Relaxed crystal structures

La2Ir3Si5 (Ibam), relaxed in r2SCAN:
{"group": "Ibam", "cell": {"a": 10.058, "b": 11.774, "c": 5.94}, "sites": [["La", "8j", 0.232, 0.3703, 0], ["Ir", "4a", 0, 0, 0.25], ["Ir", "8j", 0.1133, 0.6388, 0], ["Si", "4b", 0.5, 0, 0.25], ["Si", "8g", 0, 0.2295, 0.25], ["Si", "8j", 0.1497, 0.1075, 0]]}

La2Rh3IrSi4 (Ibam), relaxed in r2SCAN:
{"group": "Ibam", "cell": {"a": 10.366, "b": 11.662, "c": 5.831}, "sites": [["La", "8j", 0.2502, 0.3748, 0], ["Ir", "4a", 0, 0, 0.25], ["Si", "8j", 0.12, 0.6247, 0], ["Rh", "4b", 0.5, 0, 0.25], ["Rh", "8g", 0, 0.2508, 0.25], ["Si", "8j", 0.12, 0.1248, 0]]}

La2Rh3IrSi4 (Ibam), relaxed in PBEsol:
{"group": "Ibam", "cell": {"a": 10.25, "b": 11.574, "c": 5.787}, "sites": [["La", "8j", 0.2501, 0.375, 0], ["Ir", "4a", 0, 0, 0.25], ["Si", "8j", 0.1223, 0.6247, 0], ["Rh", "4b", 0.5, 0, 0.25], ["Rh", "8g", 0, 0.2506, 0.25], ["Si", "8j", 0.1228, 0.1251, 0]]}

La2Rh3PtSi4 (Ibam), relaxed in r2SCAN:
{"group": "Ibam", "cell": {"a": 10.302, "b": 11.643, "c": 5.889}, "sites": [["La", "8j", 0.249, 0.3751, 0], ["Pt", "4a", 0, 0, 0.25], ["Si", "8j", 0.1217, 0.6252, 0], ["Rh", "4b", 0.5, 0, 0.25], ["Rh", "8g", 0, 0.2493, 0.25], ["Si", "8j", 0.1267, 0.1278, 0]]}

La2RhIr3Si4 (Ibam), relaxed in r2SCAN:
{"group": "Ibam", "cell": {"a": 10.374, "b": 11.666, "c": 5.832}, "sites": [["La", "8j", 0.2499, 0.3751, 0], ["Rh", "4a", 0, 0, 0.25], ["Si", "8j", 0.1203, 0.6253, 0], ["Ir", "4b", 0.5, 0, 0.25], ["Ir", "8g", 0, 0.2493, 0.25], ["Si", "8j", 0.1203, 0.1252, 0]]}
